Relaxed surfaces of Mg3SeS2O12 (Cmcm)

Miller indices refer to the conventional cell with roughly a = 15.8 Å, b = 8.0 Å, c = 6.5 Å. A slab's termination, or an adsorbate's site, needn't be the most stable one. Unless it was free, the lattice is the bulk crystal's, which may come from another functional.

A (010) slab (18 Mg, 72 O, 12 S and 6 Se atoms), relaxed in r2SCAN:
108
Lattice="6.4838 0 0 0 15.8232 0 0 0 26.3091" pbc="T T F"
O 5.118 3.936 7.338
O 5.079 6.581 7.287
O 4.586 9.237 7.288
O 4.547 11.882 7.337
O 4.716 1.573 7.559
O 4.947 14.245 7.563
Se 4.833 7.909 8.187
S 5 2.819 8.265
S 4.664 12.998 8.266
Mg 4.057 5.264 8.435
Mg 5.61 10.554 8.432
Mg 4.835 -0.002 8.675
O 2.094 5.308 8.787
O 1.088 10.51 8.787
O 2.924 0.137 9.044
O 0.261 15.678 9.044
O 6.178 2.642 9.13
O 3.485 13.172 9.131
O 3.836 3.213 9.17
O 3.63 7.391 9.215
O 6.036 8.425 9.215
O 5.828 12.604 9.171
O 6.302 5.426 9.608
O 3.363 10.391 9.609
Se 1.593 15.819 9.939
S 1.22 5.353 9.953
S 1.962 10.463 9.953
O 1.496 4.127 10.798
O 1.545 6.553 10.818
O 1.636 9.263 10.818
O 1.685 11.689 10.799
O 1.55 1.366 10.877
O 1.633 14.449 10.879
Mg 3.158 2.798 11.044
Mg 0.022 13.018 11.045
Mg 6.421 2.765 11.121
Mg 3.244 13.051 11.122
O 4.81 1.312 11.206
Mg 3.211 7.884 11.153
Mg 6.453 7.932 11.152
O 4.854 14.503 11.206
O 4.783 4.092 11.551
O 4.786 6.525 11.606
O 4.879 9.291 11.607
O 4.881 11.725 11.553
Se 4.832 15.819 12.248
S 4.817 5.291 12.456
S 4.848 10.524 12.457
O 2.796 2.646 13.013
O 0.385 13.17 13.013
O 6.18 0.006 13.135
O 0.361 2.644 13.094
O 2.82 13.171 13.096
O 3.484 15.809 13.135
O 6.062 5.259 13.213
O 0.242 7.898 13.174
O 2.938 7.917 13.174
O 3.603 10.556 13.215
O 3.627 5.258 13.296
O 6.038 10.557 13.296
S 1.606 2.613 13.852
S 1.575 13.203 13.853
Se 1.59 7.908 14.061
O 1.637 1.38 14.702
O 1.544 14.437 14.703
O 1.64 3.813 14.756
O 1.541 12.003 14.758
O 1.612 6.592 15.103
O 1.568 9.224 15.103
Mg 3.211 0.02 15.157
Mg 0.003 5.139 15.187
Mg 3.179 10.676 15.188
Mg 6.453 15.796 15.157
Mg 3.264 5.107 15.264
Mg 6.4 10.709 15.265
O 4.875 6.538 15.43
O 4.792 9.278 15.432
O 4.878 1.351 15.491
O 4.927 3.778 15.51
O 4.738 12.038 15.511
O 4.787 14.465 15.491
S 5.204 2.551 16.356
Se 4.835 7.907 16.37
S 4.462 13.265 16.356
O 0.121 2.479 16.7
O 3.061 13.337 16.701
O 2.795 0.513 17.095
O 2.586 4.692 17.138
O 0.594 11.125 17.139
O 0.389 15.303 17.094
O 0.243 5.26 17.178
O 2.936 10.554 17.179
O 3.503 7.766 17.265
O 6.166 8.049 17.265
O 4.33 2.598 17.522
O 5.336 13.219 17.522
Mg 1.593 7.91 17.634
Mg 2.368 2.642 17.877
Mg 0.815 13.176 17.874
S 1.422 5.087 18.043
S 1.758 10.73 18.044
Se 1.591 15.82 18.122
O 1.705 6.334 18.747
O 1.474 9.484 18.75
O 1.344 1.325 19.021
O 1.306 3.97 18.972
O 1.876 11.848 18.971
O 1.837 14.493 19.022

A (101) slab (24 Mg, 96 O, 16 S and 8 Se atoms), relaxed in r2SCAN with the first 58 atoms held:
144
Lattice="7.9927 0 0 0 17.1001 0 0 0 27.5784" pbc="T T F"
O 1.999 5.065 11.419
O 1.997 13.615 11.419
O 7.674 0.543 11.756
O 3.785 0.589 11.775
Mg 3.996 4.982 11.823
O 0.211 9.139 11.775
O 4.315 9.093 11.756
Mg 0 13.532 11.823
O 5.994 4.757 12.17
O 5.995 13.307 12.17
Se 2.83 1.844 12.289
Se 1.166 10.394 12.289
O 5.995 7.481 12.409
O 5.994 16.031 12.409
O 3.785 3.098 12.803
O 7.674 3.145 12.822
Mg 0 7.256 12.755
O 0.211 11.648 12.803
O 4.315 11.695 12.822
Mg 3.996 15.806 12.755
O 1.997 7.173 13.16
O 1.999 15.723 13.16
S 6.798 4.274 13.285
S 5.191 12.824 13.285
O 1.959 1.327 13.55
O 2.037 9.877 13.55
O 7.696 5.392 13.743
O 4.293 13.943 13.743
Mg 0 1.229 13.789
O 3.7 5.616 13.835
Mg 3.996 9.779 13.789
O 0.297 14.166 13.835
O 6.034 1.131 14.029
O 5.955 9.681 14.029
S 2.802 6.735 14.293
S 1.195 15.285 14.293
O 5.994 3.835 14.419
O 5.995 12.385 14.419
Mg 3.996 3.753 14.823
O 3.677 7.864 14.756
O 7.781 7.91 14.775
Mg 0 12.303 14.823
O 0.319 16.414 14.756
O 4.208 16.46 14.775
O 1.999 3.528 15.169
O 1.997 12.078 15.169
Se 5.162 0.615 15.289
Se 6.827 9.165 15.289
O 1.997 6.252 15.409
O 1.999 14.802 15.409
O 0.319 1.915 15.822
O 4.208 1.869 15.803
Mg 0 6.026 15.755
O 7.781 10.419 15.803
O 3.677 10.465 15.822
Mg 3.996 14.576 15.755
O 5.995 5.944 16.16
O 5.994 14.494 16.16
O 1.833 0.902 6.869
O 2.975 10.06 7.077
O 3.856 7.897 7.89
O 5.795 12.045 7.94
O 0.325 16.385 7.866
O 5.343 4.571 7.957
S 1.256 0.458 8.095
Mg 3.891 11.624 8.08
S 3.09 9.105 8.216
O 4.253 2.059 8.507
O 0.46 1.493 8.789
O 1.801 8.744 8.786
O 7.823 10.466 8.784
Mg 3.967 6.055 8.853
Mg 0.311 14.919 9.037
Se 5.039 3.383 9.063
O 2.018 5.949 9.128
O 2.153 14.259 9.067
O 2.299 17.038 9.07
O 3.884 9.953 9.191
Se 6.797 11.658 9.201
O 7.637 13.042 9.612
Mg 4.059 0.451 9.698
Mg 0.08 8.642 9.805
O 0.256 4.492 9.884
O 3.678 12.68 9.875
O 3.998 4.278 10.001
O 6.177 2.785 10.056
O 5.987 16.908 10.138
O 6.053 8.388 10.153
S 1.201 5.528 10.28
S 2.891 13.911 10.291
Mg 0.098 2.546 10.404
O 5.993 11.2 10.531
O 0.413 6.76 10.711
O 3.817 14.972 10.715
O 4.326 6.862 10.789
Mg 4.067 10.93 10.944
O 7.712 15.393 10.88
O 1.995 2.275 10.978
O 2.042 10.852 11.006
S 5.215 7.966 11.28
S 6.798 16.534 11.302
S 1.218 3.043 16.298
S 2.802 11.575 16.277
Mg 0.071 0.079 16.635
O 6.038 0.156 16.572
O 5.992 8.734 16.6
O 3.716 12.715 16.699
O 0.329 4.147 16.789
O 4.41 4.248 16.868
O 7.813 13.136 16.863
O 1.997 16.908 17.047
Mg 4.094 8.462 17.175
S 5.198 5.48 17.298
S 6.887 14.198 17.288
O 2.057 2.62 17.426
O 1.991 11.201 17.44
O 2.181 8.224 17.523
O 0.002 6.731 17.577
O 4.252 6.516 17.695
O 7.674 15.429 17.704
Mg 4.077 2.366 17.773
Mg 0.063 10.558 17.88
O 3.641 15.066 17.967
O 7.88 1.056 18.387
Se 2.8 16.451 18.378
O 6.014 5.059 18.45
Se 1.043 7.625 18.515
O 6.295 11.071 18.509
Mg 4.307 13.19 18.541
O 6.149 13.849 18.512
Mg 7.964 4.954 18.726
O 3.827 0.543 18.794
O 5.798 2.265 18.793
O 4.456 9.515 18.789
O 0.256 8.949 19.071
S 7.086 1.904 19.363
S 5.252 10.55 19.483
Mg 7.887 16.485 19.499
O 1.347 6.437 19.622
O 1.798 16.064 19.638
O 7.852 3.112 19.689
O 4.321 11.724 19.712
O 6.972 0.949 20.501
O 5.829 10.106 20.709

A (111) slab (18 Mg, 72 O, 12 S and 6 Se atoms), relaxed in r2SCAN with the first 51 atoms held:
108
Lattice="8.8636 0 0 3.6037 9.6404 0 0 0 29.8784" pbc="T T F"
O 3.107 3.417 11.625
Mg 8.231 5.73 11.713
O 4.715 7.87 11.958
S 7.058 2.756 12.226
O 3.267 0.709 12.444
O 5.574 2.566 12.399
O 5.068 5.528 12.445
Mg 0 0 12.54
O 7.399 4.112 12.635
O 9.201 8.931 12.636
O 6.893 7.075 12.682
S 5.409 6.885 12.854
O 7.753 1.77 13.122
Mg 4.236 3.91 13.367
O 9.36 6.223 13.455
S 2.883 1.003 13.819
O 11.584 8.521 13.908
O 1.399 0.832 13.974
O 9.747 3.649 13.955
Mg 8.231 7.911 14.112
O 3.267 2.344 14.243
O 5.068 7.163 14.243
O 2.917 5.318 14.278
Se 10.14 5.14 14.44
O 3.557 0.007 14.724
Mg 8.864 2.18 14.939
O 5.307 4.354 15.154
Se 11.191 8.861 15.439
O 5.597 2.017 15.636
O 7.399 6.838 15.635
O 9.551 8.683 15.601
Mg 4.236 6.091 15.766
O 7.98 0.712 15.924
O 7.465 3.529 15.904
O 9.747 5.481 15.971
S 5.981 3.358 16.06
O 3.107 7.778 16.423
Mg 4.627 0.451 16.511
O 1.111 2.591 16.757
S 7.058 7.116 17.024
O 1.464 0.249 17.243
O 3.267 5.07 17.242
O 5.574 6.927 17.197
Mg 8.864 4.361 17.338
O 5.597 3.652 17.434
O 7.399 8.473 17.434
O 3.289 1.795 17.48
S 1.805 1.605 17.652
O 7.753 6.131 17.92
Mg 4.236 8.271 18.165
O 5.756 0.944 18.254
O 4.898 2.839 6.855
O 6.141 5.285 7.562
O 5.243 0.63 7.782
S 5.537 2.063 7.936
O 6.98 2.306 8.004
Mg 4.367 4.357 8.076
O 6.933 7.376 8.518
O 0.795 1.963 8.64
O 2.583 4.567 8.758
S 6.367 6.053 8.795
Mg 7.899 9.003 8.986
O 4.292 8.904 9.071
O 4.906 2.649 9.2
Mg 8.245 3.259 9.314
O 5.011 6.147 9.42
Se 1.255 0.715 9.584
O 2.923 0.663 9.564
O 7.266 5.285 9.699
Mg 3.687 7.42 10.319
O 5.423 0.196 10.438
Se 2.285 4.473 10.463
O 9.46 4.343 10.595
O 8.977 7.496 10.657
O 7.35 2.452 10.828
Mg 4.201 1.783 11.023
O 2.556 5.997 11.008
O 0.819 1.041 11.108
O 11.057 8.724 11.101
S 9.58 8.714 11.267
S 2.861 5.366 18.613
O 7.988 3.306 18.699
O 10.247 5.218 18.741
O 9.731 8.015 18.879
O 8.176 0.039 19.016
O 1.472 1.904 19.028
Mg 4.685 2.577 18.968
O 3.284 6.693 19.035
Se 10.146 9.533 19.341
O 3.522 4.351 19.496
Mg 8.641 6.616 19.722
O 5.094 8.672 20.024
Se 7.66 3.543 20.277
O 5.99 3.531 20.359
O 3.86 1.722 20.531
O 7.246 7.721 20.506
Mg 0.687 0.885 20.572
O 8.175 5.003 20.799
O 6.265 0.236 20.871
S 5.88 7.836 21.045
O 5.264 6.482 21.055
O 8.247 2.329 21.165
Mg 4.619 4.713 21.178
O 1.918 1.725 21.918
S 3.372 1.995 21.908
O 3.58 3.45 22.21
O 5.794 8.48 22.316
O 4.057 1.196 22.896

A (201) slab (18 Mg, 72 O, 12 S and 6 Se atoms), relaxed in r2SCAN with the first 55 atoms held:
108
Lattice="7.9927 0 0 3.9964 10.2291 0 0 0 30.3923" pbc="T T F"
Se 5.162 1.027 11.435
O 5.994 4.362 11.547
O 3.7 6.235 11.512
Mg 3.996 4.164 11.91
O 1.999 3.848 12.175
O 4.208 2.076 12.294
O 8.312 2.115 12.326
S 2.802 7.17 12.278
O 6.034 0.164 12.488
Mg 0 0 12.689
O 5.955 10.065 12.889
S 1.195 3.059 13.1
O 3.677 8.114 13.051
O 7.781 8.153 13.083
O 9.99 6.381 13.203
Mg 7.993 6.065 13.467
O 5.995 5.867 13.83
O 8.289 3.994 13.866
Se 6.827 9.202 13.942
O 4.293 4.18 14.019
O 1.999 2.307 14.055
Mg 3.996 2.109 14.417
O 5.994 1.793 14.682
O 3.785 0.021 14.802
O 7.674 0.06 14.834
S 5.191 5.115 14.785
O 5.955 8.338 14.996
Mg 3.996 8.174 15.196
O 10.03 8.01 15.396
S 6.798 1.004 15.607
O 4.315 6.059 15.559
O 8.204 6.098 15.591
O 5.995 4.327 15.71
Mg 7.993 4.01 15.975
O 1.997 3.812 16.337
O 7.696 1.939 16.373
Se 9.159 7.147 16.45
O 3.7 2.126 16.526
O 5.994 0.252 16.562
Mg 3.996 0.054 16.925
O 5.995 9.967 17.19
S 2.802 3.061 17.293
O 4.315 8.234 17.341
O 8.204 8.195 17.309
O 10.03 6.283 17.503
Mg 3.996 6.119 17.704
O 5.955 5.955 17.904
O 3.677 4.004 18.066
O 7.781 4.043 18.098
S 5.191 9.178 18.115
O 1.997 2.272 18.217
Mg 7.993 1.955 18.482
O 5.995 1.757 18.845
O 4.293 10.113 18.881
Se 6.827 5.092 18.957
O 9.819 8.246 6.937
O 8.058 6.559 7.292
O 1.905 3.657 7.522
S 9.092 7.462 7.875
O 3.921 1.776 7.988
Mg 8.652 4.929 8.214
O 5.749 9.796 8.609
Se 2.936 2.983 8.679
O 9.947 6.466 8.668
Mg 7.649 10.218 8.698
O 8.407 8.345 8.892
O 4.087 8.185 9.205
Mg 3.841 6.26 9.505
O 5.913 5.797 9.561
O 1.922 2.145 9.689
O 3.583 4.244 9.741
S 5.062 9.14 9.737
O 7.667 4.165 9.791
O 6.065 1.791 10.3
Mg 8.08 2.072 10.343
O 4.324 10.186 10.534
S 6.739 5.118 10.556
O 6.024 8.455 10.603
O 8.137 10.226 10.64
Mg 7.985 8.169 11.028
O 7.635 6.087 11.257
O 9.986 7.886 11.287
O 4.34 0.039 19.03
O 6.007 8.432 19.052
Mg 7.986 8.291 19.53
O 7.849 6.131 19.715
O 9.936 7.867 19.677
S 5.183 1.033 19.829
O 3.631 6.134 19.801
O 5.904 4.332 20.051
Mg 3.929 3.934 20.157
O 4.272 1.971 20.486
O 8.263 1.975 20.595
S 2.881 7.193 20.586
O 6.002 0.288 20.783
O 2.132 3.853 20.806
Mg 4.062 10.153 20.978
O 3.84 8.158 21.114
O 7.563 8.012 21.5
Se 8.999 3.039 21.694
Mg 8.252 6.119 21.724
O 10.162 6.533 21.69
O 5.921 9.776 21.657
O 7.92 4.236 22.092
S 6.782 8.912 22.494
O 1.508 2.209 22.956
O 7.735 9.699 23.245
O 6.025 8.01 23.346
